Relaxed structures from a DFT study of an O vacancy holding one H in amorphous In-Ga-Zn oxide (In:Ga:Zn = 2:1:2)

They can include metastable forms and reference structures, such as a clean host or a free molecule. Learned potentials proposed many of the starting structures, and made any amorphous part.

A periodic cell (Ga14HIn28O90Zn28, charge +1), relaxed in r2SCAN:
161
Lattice="12.817 0 0 0 12.817 0 0 0 12.817" pbc="T T T"
Zn 8.348 7.76 0
In 3.454 1.755 0.145
O 2.156 5.984 0.099
H 7.762 6.171 0.137
Ga 3.178 7.54 0.056
O 2.316 9.106 0.114
Ga 0.642 12.783 0.114
O 5.789 9.1 0.362
Zn 10.648 10.965 0.64
O 7.024 11.845 0.57
O 8.714 9.476 0.76
O 11.948 9.505 0.815
O 2.358 3.386 0.94
O 11.876 12.49 0.894
O 2.081 0.504 1.144
Zn 11.014 7.805 1.177
O 12.226 2.821 1.261
O 4.092 11.191 1.271
O 9.156 1.372 1.384
O 5.166 1.752 1.366
O 12.042 6.063 1.446
Ga 5.824 10.63 1.399
Zn 10.973 4.397 1.501
Zn 5.69 7.612 1.577
Zn 11.142 1.21 1.68
Zn 3.042 5.169 1.755
O 3.863 7.137 1.761
Zn 8.226 12.416 1.985
Ga 1.05 3.032 2.121
Ga 2.817 12.014 2.256
Zn 0.022 9.656 2.525
O 9.732 11.22 2.499
Ga 5.484 2.95 2.675
O 7.223 3.566 2.715
Ga 8.824 9.536 2.707
O 1.233 11.205 2.702
O 10.089 8.159 2.772
O 6.994 10.268 2.787
O 4.479 4.504 2.851
O 9.837 4.14 3.031
O 6.87 7.304 2.992
O 1.159 8.2 2.996
O 1.339 4.701 3.094
In 0.26 6.448 3.248
Zn 3.073 8.206 3.309
In 8.792 2.234 3.363
In 7.594 5.434 3.465
O 7.649 0.435 3.62
O 10.703 1.157 3.594
O 1.335 2.058 3.697
O 3.276 12.541 3.924
O 4.264 9.568 3.951
In 10.676 11.943 4.233
In 6.305 9.082 4.345
O 12.074 10.281 4.34
O 5.242 2.329 4.414
Ga 0.802 11.478 4.448
Zn 12.338 1.674 4.505
Zn 10.218 7.652 4.595
In 3.309 1.641 4.717
O 8.609 9.2 4.708
In 4.246 5.115 4.845
O 11.774 6.075 4.799
O 3.16 6.858 4.751
Zn 1.092 3.884 4.874
O 8.956 6.117 4.917
In 10.332 4.443 5.045
Ga 7.391 12.304 5.167
O 12.532 12.747 5.226
O 6.334 5.121 5.336
O 8.727 2.939 5.436
In 3.839 11.074 5.396
O 12.169 3.309 5.472
O 6.107 11.005 5.542
Zn 6.703 3.037 5.586
O 2.846 3.567 5.599
O 9.178 11.928 5.71
O 1.716 10.697 5.802
Zn 7.6 6.859 6.011
O 6.143 8.042 6.126
O 3.762 0.328 6.393
O 10.955 8.24 6.362
In 0.017 9.51 6.442
O 7.165 0.828 6.453
In 9.566 9.94 6.482
O 0.971 7.668 6.613
In 3.093 7.621 6.698
In 12.148 6.411 6.884
O 3.971 5.677 7.063
O 3.846 9.641 7.091
In 8.978 1.52 7.175
O 10.992 1.577 7.214
O 10.713 4.74 7.168
O 11.375 10.88 7.21
Zn 12.027 12.733 7.224
O 5.821 3.157 7.327
In 5.395 1.046 7.519
Ga 11.936 3.166 7.481
O 0.617 4.44 7.513
In 5.964 9.693 7.465
In 2.702 4.097 7.705
In 5.957 5.218 7.666
Zn 2.458 0.655 7.785
O 7.843 6.213 7.869
O 8.093 9.866 7.951
O 0.631 0.792 8.174
O 5.752 11.714 8.287
O 3.403 2.293 8.42
In 9.238 4.767 8.616
O 8.477 2.909 8.695
O 0.643 9.679 8.76
O 2.824 7.803 8.902
In 2.772 10.006 8.917
O 12.34 6.459 9.045
O 6.063 8.28 9.053
Zn 11.514 10.211 9.108
Zn 7.621 11.471 9.067
O 8.838 0.143 9.236
In 8.19 8.038 9.236
O 2.785 12.118 9.231
O 11.875 3.432 9.394
Zn 0.963 7.805 9.441
O 10.241 8.791 9.37
Ga 0.344 4.813 9.519
O 5.825 1.275 9.583
O 5.226 5.034 9.581
O 2.226 4.981 9.671
In 4.776 3.048 9.858
Zn 3.801 6.36 9.903
O 11.668 11.944 9.926
Zn 7.722 1.675 9.977
In 0.836 12.632 10.032
O 9.304 6.069 10.178
In 4.888 12.134 10.184
In 11.041 7.344 10.548
Ga 10.128 12.652 10.592
O 4.007 10.205 10.655
O 6.742 11.041 10.782
In 5.624 8.867 11.022
O 7.8 8.686 11.216
O 0.155 7.809 11.31
O 10.323 1.473 11.439
In 11.945 2.797 11.496
O 3.7 3.189 11.528
O 0.194 4.61 11.47
O 4.377 7.238 11.524
O 0.61 1.278 11.567
Zn 2.246 4.375 11.757
O 1.243 11.379 11.83
O 7.419 1.955 11.852
O 9.563 11.443 11.862
O 4.455 0.19 11.97
Zn 9.087 5.47 12.061
Ga 7.969 10.534 12.119
Zn 0.556 9.491 12.307
O 10.232 7.061 12.428
Zn 3.177 10.762 12.371
Ga 9.041 2.23 12.592
O 9.971 3.864 12.609
Zn 0.26 6.26 12.614
Zn 6.186 0.742 12.793

A periodic cell (Ga14HIn28O90Zn28, charge +1), relaxed in HSE06:
161
Lattice="12.817 0 0 0 12.817 0 0 0 12.817" pbc="T T T"
Ga 3.164 7.512 0.043
O 2.152 5.96 0.084
H 7.746 6.165 0.13
O 2.295 9.069 0.106
Ga 0.658 12.787 0.107
In 3.487 1.758 0.169
O 5.768 9.125 0.356
Zn 10.67 10.977 0.647
O 7.033 11.865 0.582
O 8.68 9.474 0.76
O 11.952 9.498 0.823
O 11.901 12.496 0.896
O 2.424 3.379 1.006
O 2.101 0.506 1.133
Zn 10.999 7.806 1.162
O 12.285 2.799 1.26
O 4.092 11.208 1.268
O 9.174 1.383 1.381
O 5.209 1.811 1.352
O 12.039 6.065 1.425
Ga 5.83 10.654 1.392
Zn 11.015 4.363 1.478
Zn 5.646 7.644 1.566
Zn 11.164 1.219 1.68
Zn 3.068 5.164 1.769
O 3.831 7.132 1.757
Zn 8.243 12.431 1.996
Ga 1.081 3.028 2.141
Ga 2.825 12.025 2.264
Zn 0.054 9.649 2.521
O 9.733 11.209 2.494
Ga 5.507 2.976 2.684
Ga 8.811 9.538 2.697
O 1.25 11.205 2.704
O 7.249 3.596 2.785
O 10.062 8.152 2.75
O 6.984 10.278 2.788
O 4.548 4.561 2.882
O 9.973 4.021 3.042
O 6.795 7.337 3.004
O 1.139 8.171 3.032
O 1.338 4.71 3.109
In 0.225 6.428 3.227
Zn 3.058 8.199 3.332
In 8.832 2.236 3.366
In 7.429 5.479 3.514
O 7.671 0.457 3.631
O 10.717 1.114 3.589
O 1.345 2.067 3.726
O 3.257 12.548 3.943
O 4.253 9.577 3.961
In 10.694 11.921 4.215
In 6.291 9.11 4.347
O 12.092 10.285 4.335
O 5.229 2.315 4.394
Ga 0.816 11.482 4.446
Zn 12.327 1.672 4.512
Zn 10.169 7.639 4.574
In 3.314 1.64 4.745
O 8.603 9.181 4.699
O 11.759 6.081 4.794
O 3.17 6.882 4.798
Zn 1.085 3.877 4.882
In 4.207 5.129 4.87
O 8.901 6.091 4.877
In 10.317 4.457 5.025
Ga 7.42 12.298 5.161
O 12.542 12.74 5.22
O 8.721 2.946 5.438
O 6.281 5.129 5.371
In 3.835 11.073 5.399
O 12.156 3.311 5.477
O 6.104 11.027 5.54
Zn 6.697 3.027 5.552
O 2.848 3.577 5.604
O 9.195 11.87 5.659
O 1.718 10.681 5.79
Zn 7.597 6.869 6.038
O 6.166 8.083 6.122
O 10.941 8.237 6.339
O 3.779 0.338 6.41
In 0.009 9.514 6.411
O 7.22 0.785 6.484
In 9.561 9.924 6.468
In 3.078 7.632 6.729
O 0.953 7.688 6.653
In 12.131 6.428 6.87
O 3.96 5.681 7.089
O 3.848 9.648 7.103
In 8.983 1.582 7.177
O 10.989 1.585 7.218
O 10.689 4.759 7.155
O 11.377 10.859 7.196
Zn 12.027 12.73 7.208
O 5.837 3.111 7.293
In 5.438 1.01 7.509
Ga 11.915 3.192 7.456
O 0.605 4.467 7.489
In 5.968 9.707 7.465
In 2.676 4.121 7.707
In 5.938 5.155 7.668
Zn 2.486 0.659 7.834
O 7.795 6.199 7.877
O 8.1 9.871 7.942
O 0.645 0.711 8.185
O 5.755 11.709 8.307
O 3.368 2.333 8.416
In 9.216 4.796 8.595
O 8.487 2.937 8.699
O 0.666 9.705 8.785
O 2.825 7.815 8.908
In 2.788 10.011 8.929
O 12.321 6.462 9.03
O 6.073 8.316 9.061
Zn 11.515 10.204 9.09
Zn 7.63 11.475 9.073
In 8.18 8.063 9.242
O 8.839 0.15 9.267
O 2.808 12.11 9.264
O 11.898 3.426 9.363
Zn 0.947 7.819 9.413
O 10.23 8.783 9.362
Ga 0.331 4.827 9.501
O 5.816 1.284 9.566
O 5.201 4.981 9.571
O 2.203 5 9.661
In 4.726 3.012 9.866
Zn 3.809 6.355 9.895
O 11.659 11.917 9.947
Zn 7.719 1.685 9.971
In 0.831 12.578 10.032
O 9.3 6.072 10.161
In 4.9 12.13 10.208
In 11.027 7.343 10.534
Ga 10.13 12.645 10.605
O 4.016 10.207 10.669
O 6.75 11.052 10.794
In 5.623 8.871 11.027
O 7.787 8.694 11.211
O 0.131 7.797 11.293
O 10.347 1.47 11.44
In 11.969 2.766 11.435
O 0.183 4.584 11.45
O 0.607 1.248 11.538
O 3.64 3.151 11.515
O 4.379 7.241 11.52
Zn 2.228 4.369 11.739
O 7.454 1.983 11.845
O 1.245 11.367 11.84
O 9.565 11.446 11.881
O 4.508 0.246 11.961
Zn 9.09 5.46 12.048
Ga 7.97 10.546 12.131
Zn 0.54 9.475 12.296
O 10.223 7.064 12.406
Zn 3.164 10.714 12.388
Ga 9.071 2.236 12.588
O 9.987 3.866 12.601
Zn 0.258 6.244 12.59
Zn 6.226 0.775 12.79
Zn 8.349 7.763 12.798

A periodic cell (Ga14In28O91Zn28), relaxed in r2SCAN:
161
Lattice="12.817 0 0 0 12.817 0 0 0 12.817" pbc="T T T"
In 3.544 1.793 0.149
O 2.212 5.991 0.074
Ga 3.259 7.54 0.062
Zn 8.4 7.887 0.066
O 2.336 9.079 0.122
Ga 0.692 12.791 0.118
O 5.904 9.021 0.37
Zn 10.667 10.96 0.629
O 7.058 11.846 0.562
O 7.737 6.178 0.718
O 8.841 9.629 0.732
O 2.386 3.392 0.904
O 11.978 9.489 0.852
O 11.926 12.478 0.905
O 2.159 0.506 1.118
O 12.289 2.791 1.244
Zn 11.038 7.801 1.18
O 4.148 11.144 1.246
O 9.19 1.382 1.368
O 5.262 1.829 1.371
Zn 11.101 4.399 1.407
O 12.111 6.099 1.425
Ga 5.882 10.569 1.367
Zn 5.916 7.349 1.457
Zn 11.171 1.202 1.678
Zn 3.082 5.172 1.729
O 3.993 7.1 1.724
Zn 8.261 12.416 1.978
Ga 1.108 3.018 2.113
Ga 2.913 12.027 2.238
Zn 0.149 9.67 2.501
O 9.786 11.236 2.523
Ga 5.598 3.029 2.699
O 9.857 7.952 2.668
Ga 8.854 9.565 2.701
O 1.317 11.237 2.697
O 7.303 3.695 2.781
In 8.136 5.678 2.786
O 7.04 10.267 2.776
O 9.922 4.211 2.922
O 4.408 4.435 2.888
O 1.247 8.188 2.963
O 1.351 4.694 3.075
In 0.311 6.458 3.25
O 6.752 7.251 3.174
In 8.792 2.285 3.338
Zn 3.182 8.171 3.252
O 7.702 0.446 3.607
O 10.717 1.2 3.588
O 1.382 2.053 3.695
O 4.267 9.599 3.934
O 3.413 12.585 3.882
In 10.702 11.975 4.243
In 6.292 9.053 4.295
O 12.127 10.293 4.305
O 5.351 2.354 4.432
Ga 0.831 11.506 4.429
Zn 12.359 1.705 4.497
Zn 10.175 7.671 4.58
In 3.407 1.679 4.692
O 3.182 6.872 4.74
O 8.725 9.256 4.668
In 4.3 5.155 4.841
O 8.954 6.088 4.751
O 11.783 6.116 4.77
Zn 1.139 3.883 4.861
In 10.326 4.477 5.005
Ga 7.425 12.319 5.154
O 12.549 12.768 5.203
O 8.783 2.947 5.427
O 12.184 3.356 5.433
In 3.88 11.098 5.379
O 6.148 11.012 5.517
Zn 6.752 3.133 5.635
O 2.89 3.58 5.592
O 6.26 5.1 5.569
O 9.215 11.964 5.725
Zn 7.474 6.695 5.762
O 1.749 10.745 5.789
O 6.18 8.057 6.103
O 10.983 8.26 6.328
O 3.805 0.347 6.378
O 7.213 0.832 6.449
In 0.047 9.535 6.41
In 9.594 9.953 6.477
O 0.982 7.692 6.598
In 3.1 7.643 6.689
In 12.15 6.438 6.864
In 9.034 1.517 7.149
O 3.922 5.72 7.12
O 3.871 9.653 7.08
O 11.052 1.597 7.186
O 10.712 4.768 7.153
O 11.407 10.889 7.189
Zn 12.064 12.739 7.224
O 5.865 3.137 7.446
Ga 11.939 3.217 7.449
In 6.002 9.688 7.432
In 5.45 1.031 7.511
O 0.623 4.489 7.475
In 2.697 4.108 7.693
In 5.942 5.269 7.699
Zn 2.509 0.654 7.782
O 7.87 6.264 7.789
O 8.125 9.88 7.942
O 0.684 0.747 8.166
O 5.772 11.707 8.278
O 3.383 2.312 8.427
In 9.192 4.811 8.577
O 8.566 2.903 8.684
O 0.679 9.715 8.752
O 2.816 7.833 8.909
In 2.823 10.011 8.923
O 12.338 6.473 9.04
O 6.085 8.299 9.048
Zn 7.647 11.486 9.035
Zn 11.538 10.192 9.091
O 8.874 0.154 9.189
In 8.207 8.025 9.2
O 2.839 12.12 9.244
O 10.277 8.762 9.34
O 11.953 3.424 9.366
Zn 0.948 7.84 9.43
Ga 0.364 4.84 9.508
O 5.853 1.258 9.589
O 5.253 5.069 9.615
O 2.235 5.002 9.666
In 4.821 3.06 9.798
Zn 7.752 1.692 9.945
Zn 3.806 6.385 9.883
O 11.703 11.942 9.875
In 0.876 12.606 10.026
O 9.248 6.045 10.208
In 4.928 12.146 10.201
Ga 10.174 12.674 10.534
In 11.009 7.304 10.56
O 4.058 10.209 10.672
O 6.785 11.068 10.761
In 5.689 8.87 11.031
O 7.867 8.711 11.202
O 0.137 7.827 11.298
O 10.378 1.478 11.403
In 11.993 2.799 11.459
O 3.744 3.19 11.485
O 0.219 4.625 11.463
O 4.413 7.259 11.494
O 0.637 1.259 11.551
Zn 2.29 4.378 11.726
O 7.482 1.95 11.827
O 1.266 11.362 11.84
O 9.62 11.49 11.817
O 4.522 0.211 11.993
Zn 9.023 5.464 12.15
Ga 8.028 10.591 12.078
Zn 0.574 9.476 12.311
O 10.219 7.048 12.44
Zn 3.196 10.732 12.371
Ga 9.103 2.229 12.564
O 10.033 3.858 12.574
Zn 0.325 6.29 12.588
Zn 6.25 0.765 12.809

A periodic cell (Ga14HIn28O90Zn28, net moment 1 μB), relaxed in r2SCAN:
161
Lattice="12.817 0 0 0 12.817 0 0 0 12.817" pbc="T T T"
O 9.736 3.982 0.001
Zn 8.187 7.848 0.082
Ga 0.732 12.779 0.113
Ga 3.283 7.471 0.165
O 2.321 8.983 0.154
O 2.183 5.978 0.274
O 5.712 9.136 0.406
In 3.734 1.801 0.578
Zn 10.715 11.036 0.613
O 7.031 11.934 0.62
H 7.173 6.699 0.656
O 8.716 9.576 0.738
O 11.905 9.478 0.798
O 11.901 12.583 0.804
O 5.881 2.58 0.89
O 2.348 3.347 0.894
O 12.193 2.825 1.016
O 2.157 0.5 1.138
Zn 10.893 7.819 1.102
O 4.122 11.283 1.309
O 9.098 1.422 1.367
O 11.951 6.106 1.413
Ga 5.843 10.669 1.415
Zn 10.913 4.409 1.512
Zn 5.892 7.549 1.586
Zn 11.122 1.246 1.672
Zn 3.013 5.154 1.939
O 3.954 7.177 1.893
Ga 0.945 3.056 2.005
Zn 8.283 12.46 2.01
Ga 2.761 11.981 2.271
Zn 0.005 9.588 2.493
O 1.153 11.14 2.542
O 9.789 11.254 2.462
Ga 5.521 3.006 2.663
O 10.018 8.164 2.74
Ga 8.849 9.623 2.688
O 4.226 1.693 2.791
O 4.617 4.605 2.836
O 7.018 10.277 2.781
O 1.29 4.703 2.958
O 10.198 3.839 3.161
In 0.196 6.45 3.175
O 1.143 8.201 3.221
O 6.417 7.353 3.399
Zn 3.083 8.269 3.431
O 1.068 2.016 3.497
In 8.826 2.228 3.497
O 10.685 1.065 3.561
O 7.749 0.353 3.697
O 6.961 3.159 3.701
O 4.218 9.726 3.977
O 2.728 12.417 4.063
O 12.081 10.268 4.246
In 10.692 11.893 4.244
In 5.117 5.996 4.285
In 6.274 9.211 4.407
Ga 0.911 11.543 4.357
In 2.998 1.639 4.454
Zn 12.261 1.649 4.513
Zn 9.979 7.677 4.567
O 8.681 9.32 4.7
Zn 0.92 4.087 4.864
O 12.289 5.69 4.941
O 3.401 6.94 4.951
In 10.418 4.44 5.135
O 12.534 12.693 5.202
O 9.239 6.125 5.332
Ga 7.49 12.279 5.26
O 2.675 3.446 5.377
In 3.772 11.09 5.5
O 8.923 2.927 5.603
Zn 6.921 3.363 5.62
O 6.118 11.064 5.6
O 12.235 3.126 5.679
O 1.672 10.595 5.742
O 6.348 5.279 5.78
O 9.28 11.911 5.811
Zn 7.614 6.794 5.981
In 12.805 9.402 6.108
O 6.265 8.149 6.189
O 11.058 8.145 6.234
O 3.794 0.366 6.27
O 7.247 0.795 6.531
In 9.631 9.886 6.536
In 3.158 7.61 6.905
O 1.035 7.772 6.874
O 5.532 3.104 7.025
In 12.295 6.365 6.978
In 9.062 1.508 7.221
O 3.857 9.671 7.196
O 11.485 10.71 7.221
Zn 12.027 12.609 7.189
In 2.89 4.056 7.304
O 10.899 4.678 7.319
In 5.415 1.022 7.452
O 11.051 1.466 7.483
In 5.998 9.75 7.516
Ga 12.047 3.065 7.568
O 0.855 4.584 7.554
Zn 2.491 0.524 7.721
O 3.991 5.79 7.783
In 5.986 5.043 7.877
O 7.757 6.294 7.997
O 8.151 9.921 8.014
O 0.702 0.425 8.152
O 3.13 2.29 8.341
O 5.773 11.75 8.342
In 9.208 4.862 8.439
O 8.297 3.054 8.512
O 2.791 7.887 9.1
O 6.033 8.351 9.118
In 2.869 10.031 9.07
Zn 11.545 10.153 9.14
Zn 7.648 11.558 9.07
O 12.484 6.41 9.164
O 8.792 0.29 9.272
In 8.178 8.079 9.253
O 2.943 12.149 9.298
O 12.325 3.256 9.4
O 10.287 8.691 9.366
O 0.749 9.922 9.356
O 5.652 1.373 9.536
Ga 0.619 4.764 9.533
Zn 0.908 7.928 9.553
Zn 7.556 1.827 9.783
In 4.232 2.935 9.893
O 5.616 4.552 9.903
Zn 3.756 6.305 9.873
O 11.58 11.918 9.931
O 2.484 4.733 9.96
In 0.843 12.323 10.015
O 9.355 5.987 10.14
In 4.928 12.212 10.29
In 11.026 7.231 10.597
Ga 10.126 12.768 10.581
O 4.097 10.263 10.815
O 6.816 11.223 10.819
In 5.609 8.821 11.097
O 7.776 8.757 11.227
O 10.397 1.614 11.399
O 0.06 7.759 11.44
O 0.753 1.123 11.461
In 12.213 2.684 11.483
O 0.262 4.601 11.501
O 4.427 7.094 11.555
O 7.502 2.176 11.68
O 4.127 3.37 11.872
Zn 8.984 5.421 11.932
O 1.298 11.294 11.937
O 9.555 11.614 11.913
In 6.177 4.022 12.041
Zn 2.349 4.366 11.955
O 4.633 0.466 12.054
Ga 8.003 10.635 12.122
Zn 0.563 9.456 12.318
O 9.959 7.046 12.44
Zn 3.174 10.641 12.501
Ga 9.119 2.283 12.572
Zn 0.304 6.209 12.65
Zn 6.413 0.828 12.723

A periodic cell (Ga14HIn28O90Zn28, net moment 1 μB), relaxed in HSE06:
161
Lattice="12.817 0 0 0 12.817 0 0 0 12.817" pbc="T T T"
O 9.71 3.982 0.031
Ga 3.271 7.457 0.146
Zn 8.186 7.865 0.073
O 2.322 8.971 0.128
Ga 0.742 12.78 0.119
O 2.176 5.968 0.242
O 5.699 9.133 0.4
In 3.724 1.818 0.564
H 7.165 6.683 0.622
Zn 10.725 11.037 0.629
O 7.021 11.943 0.627
O 8.688 9.589 0.74
O 11.92 9.478 0.806
O 11.927 12.577 0.833
O 5.822 2.588 0.882
O 2.348 3.355 0.889
O 12.203 2.828 1.036
O 2.169 0.513 1.136
Zn 10.897 7.825 1.111
O 4.133 11.304 1.302
O 9.098 1.421 1.376
O 11.951 6.107 1.427
Ga 5.846 10.663 1.407
Zn 10.914 4.4 1.527
Zn 5.876 7.532 1.578
Zn 11.125 1.248 1.667
Zn 3.014 5.157 1.924
O 3.937 7.16 1.869
Ga 0.958 3.063 2.012
Zn 8.276 12.458 2.024
Ga 2.794 12.017 2.285
Zn 0.059 9.6 2.482
O 9.783 11.244 2.465
O 1.204 11.149 2.552
Ga 5.51 3.014 2.665
O 9.979 8.15 2.724
Ga 8.835 9.62 2.69
O 4.21 1.716 2.817
O 7.005 10.272 2.781
O 4.604 4.606 2.864
O 1.299 4.711 2.966
O 10.179 3.835 3.17
In 0.198 6.442 3.18
O 1.154 8.176 3.188
O 6.377 7.357 3.4
Zn 3.089 8.27 3.43
O 1.084 2.058 3.528
In 8.835 2.215 3.502
O 10.694 1.057 3.558
O 7.755 0.356 3.714
O 6.972 3.147 3.67
O 4.216 9.737 3.985
O 2.747 12.445 4.079
O 12.113 10.275 4.231
In 10.731 11.886 4.212
In 5.1 6.005 4.293
In 6.263 9.21 4.404
Ga 0.94 11.55 4.356
In 3.01 1.664 4.488
Zn 12.259 1.657 4.521
Zn 9.935 7.664 4.554
O 8.661 9.298 4.695
Zn 0.925 4.064 4.86
O 12.264 5.712 4.93
O 3.407 6.958 4.964
In 10.402 4.452 5.125
O 12.555 12.694 5.183
O 9.209 6.118 5.338
Ga 7.54 12.238 5.256
O 2.643 3.414 5.491
In 3.778 11.093 5.504
O 8.925 2.923 5.6
Zn 6.943 3.388 5.582
O 6.131 11.062 5.592
O 12.2 3.156 5.661
O 1.683 10.587 5.731
O 9.326 11.843 5.746
O 6.303 5.272 5.788
Zn 7.582 6.774 6.009
In 12.806 9.412 6.091
O 6.255 8.158 6.181
O 11.052 8.16 6.213
O 3.827 0.358 6.296
In 9.641 9.87 6.516
O 7.351 0.681 6.599
O 1.016 7.772 6.847
In 3.141 7.621 6.9
O 5.665 3.031 7.037
In 12.26 6.388 6.956
In 9.094 1.548 7.239
O 3.854 9.673 7.197
O 11.498 10.706 7.208
Zn 12.063 12.617 7.17
O 10.862 4.711 7.308
In 5.496 0.96 7.418
In 2.78 4.083 7.418
O 11.079 1.479 7.45
In 6 9.743 7.503
Ga 12.016 3.114 7.556
O 0.763 4.584 7.564
Zn 2.539 0.545 7.772
O 3.971 5.774 7.791
In 5.952 4.992 7.872
O 7.713 6.273 8.023
O 8.16 9.911 7.985
O 0.739 0.375 8.161
O 5.779 11.71 8.341
O 3.134 2.324 8.394
In 9.191 4.885 8.446
O 8.396 3.043 8.567
Zn 7.665 11.559 9.05
O 12.44 6.449 9.144
O 2.769 7.91 9.065
O 6.042 8.38 9.12
In 2.879 10.041 9.068
Zn 11.548 10.181 9.124
In 8.164 8.1 9.246
O 8.825 0.278 9.293
O 2.966 12.142 9.329
O 12.256 3.279 9.405
O 10.266 8.725 9.364
O 0.764 9.936 9.365
O 5.714 1.302 9.502
Zn 0.889 7.947 9.537
Ga 0.526 4.799 9.555
Zn 7.601 1.815 9.804
In 4.334 2.825 9.9
O 5.677 4.448 9.889
O 2.388 4.8 9.924
Zn 3.678 6.328 9.86
O 11.594 11.92 9.961
In 0.852 12.315 10.025
O 9.369 6.013 10.129
In 4.952 12.181 10.288
In 11.009 7.286 10.587
Ga 10.137 12.762 10.607
O 4.112 10.25 10.812
O 6.844 11.261 10.821
In 5.605 8.8 11.098
O 7.762 8.767 11.217
O 10.396 1.608 11.436
O 0.045 7.756 11.43
O 0.734 1.117 11.464
In 12.203 2.67 11.471
O 0.211 4.59 11.51
O 4.408 7.091 11.527
O 7.494 2.186 11.699
O 4.089 3.372 11.829
Zn 2.327 4.363 11.911
Zn 9.068 5.428 11.917
O 1.306 11.301 11.942
O 9.568 11.607 11.929
O 4.623 0.519 11.998
In 6.141 4.02 12.047
Ga 8.006 10.647 12.123
Zn 0.563 9.454 12.31
O 9.966 7.077 12.429
Zn 3.177 10.629 12.503
Ga 9.107 2.286 12.59
Zn 6.394 0.825 12.713
Zn 0.293 6.205 12.65

A periodic cell (Ga14HIn28O90Zn28, charge -1), relaxed in r2SCAN:
161
Lattice="12.817 0 0 0 12.817 0 0 0 12.817" pbc="T T T"
Zn 6.262 0.717 0.018
O 2.199 5.96 0.094
Ga 3.217 7.519 0.093
O 2.378 9.102 0.135
Ga 0.683 12.812 0.134
In 3.539 1.741 0.183
Zn 8.281 7.549 0.307
O 5.775 9.101 0.445
O 7.079 11.804 0.612
Zn 10.728 10.997 0.665
O 11.945 9.483 0.812
O 2.38 3.362 0.917
O 8.783 9.38 0.864
O 11.927 12.526 0.942
Zn 10.932 7.792 1.11
O 2.136 0.495 1.166
O 12.27 2.804 1.215
Zn 11.043 4.408 1.346
O 9.176 1.423 1.391
O 5.268 1.804 1.377
O 12.054 6.101 1.408
O 4.128 11.225 1.358
Ga 5.859 10.645 1.464
Zn 5.711 7.623 1.636
Zn 11.158 1.252 1.707
Zn 2.999 5.143 1.758
O 3.838 7.162 1.84
Zn 8.285 12.464 1.98
Ga 1.064 3.02 2.094
Ga 2.788 11.985 2.309
O 9.794 11.283 2.513
In 8.119 5.725 2.602
Zn 12.67 9.627 2.628
Ga 5.565 3.014 2.704
O 1.211 11.133 2.697
O 4.459 4.497 2.812
Ga 8.943 9.597 2.773
O 7.042 10.232 2.823
O 7.26 3.727 2.859
O 9.945 4.141 2.914
O 10.401 8.357 2.85
O 1.107 8.223 3.023
O 1.321 4.721 3.055
In 0.222 6.457 3.23
Zn 2.996 8.364 3.324
In 8.777 2.306 3.359
O 6.341 7.14 3.367
O 7.699 0.452 3.63
O 10.711 1.212 3.621
O 1.331 2.068 3.649
O 4.241 9.689 3.963
O 3.027 12.532 4.042
In 4.84 5.894 4.29
In 10.744 12.006 4.259
O 5.303 2.251 4.389
In 6.28 9.139 4.399
O 12.107 10.345 4.427
Zn 12.367 1.735 4.518
Ga 0.909 11.538 4.461
O 8.938 6.138 4.619
Zn 10.25 7.656 4.627
O 8.648 9.177 4.685
In 3.345 1.66 4.764
Zn 1.157 3.894 4.836
O 11.771 6.13 4.816
O 3.223 7.007 4.782
In 10.305 4.505 4.975
Ga 7.437 12.308 5.172
O 12.601 12.8 5.225
O 8.736 2.989 5.438
O 12.168 3.394 5.435
Zn 6.653 3.188 5.54
In 3.851 11.099 5.497
O 6.278 5.156 5.562
O 6.14 11.025 5.571
O 9.218 11.883 5.68
O 2.672 3.321 5.776
Zn 7.572 6.717 5.814
O 1.731 10.7 5.854
O 6.181 8.035 6.142
O 3.858 0.301 6.442
O 10.961 8.253 6.42
O 7.258 0.754 6.517
In 0.028 9.551 6.473
In 9.584 9.93 6.494
O 0.965 7.702 6.635
In 3.066 7.618 6.776
In 12.166 6.417 6.92
In 9.027 1.59 7.121
O 10.679 4.773 7.132
O 11.05 1.603 7.172
O 3.88 9.632 7.157
Zn 12.078 12.748 7.221
O 3.862 5.774 7.319
O 11.38 10.904 7.261
O 5.968 3.125 7.4
Ga 11.928 3.244 7.437
In 5.486 1.051 7.544
O 0.593 4.54 7.517
In 6.007 9.634 7.52
In 2.695 4.085 7.706
In 5.868 5.252 7.661
Zn 2.547 0.679 7.848
O 7.812 6.232 7.775
O 8.139 9.797 7.98
O 0.704 0.702 8.198
O 5.829 11.652 8.349
O 3.476 2.305 8.466
In 9.129 4.784 8.514
O 8.63 2.853 8.751
O 0.669 9.723 8.811
O 2.796 7.849 9.009
In 2.814 10.009 8.992
O 12.347 6.496 9.099
O 6.111 8.249 9.121
Zn 7.691 11.39 9.118
Zn 11.528 10.2 9.151
O 8.889 0.056 9.294
In 8.221 7.967 9.312
O 2.866 12.114 9.292
O 11.952 3.408 9.364
Ga 0.355 4.836 9.531
Zn 0.934 7.851 9.511
O 10.234 8.854 9.548
O 5.882 1.233 9.621
O 5.289 5.034 9.628
O 2.234 4.948 9.708
In 4.871 3.048 9.876
Zn 3.813 6.336 9.879
Zn 7.795 1.612 9.971
O 9.38 6.128 10.019
O 11.72 11.896 10.025
In 0.882 12.585 10.061
In 4.977 12.096 10.234
In 11.019 7.328 10.645
O 4.07 10.191 10.724
Ga 10.153 12.57 10.651
O 6.829 10.886 10.839
In 5.664 8.808 11.092
O 0.13 7.822 11.384
O 7.798 8.46 11.409
O 10.385 1.383 11.47
In 11.96 2.779 11.459
O 3.745 3.135 11.527
O 0.217 4.601 11.476
O 4.393 7.2 11.549
O 0.651 1.269 11.564
Zn 2.282 4.33 11.734
O 7.5 1.846 11.849
Zn 8.925 5.301 11.837
H 7.442 4.881 11.884
O 1.3 11.379 11.889
O 9.591 11.354 11.925
O 4.528 0.136 12.031
Ga 8.039 10.367 12.196
Zn 0.605 9.497 12.395
Zn 3.24 10.78 12.429
O 10.133 3.805 12.477
O 10.083 6.848 12.471
Ga 9.109 2.233 12.557
Zn 0.312 6.241 12.609
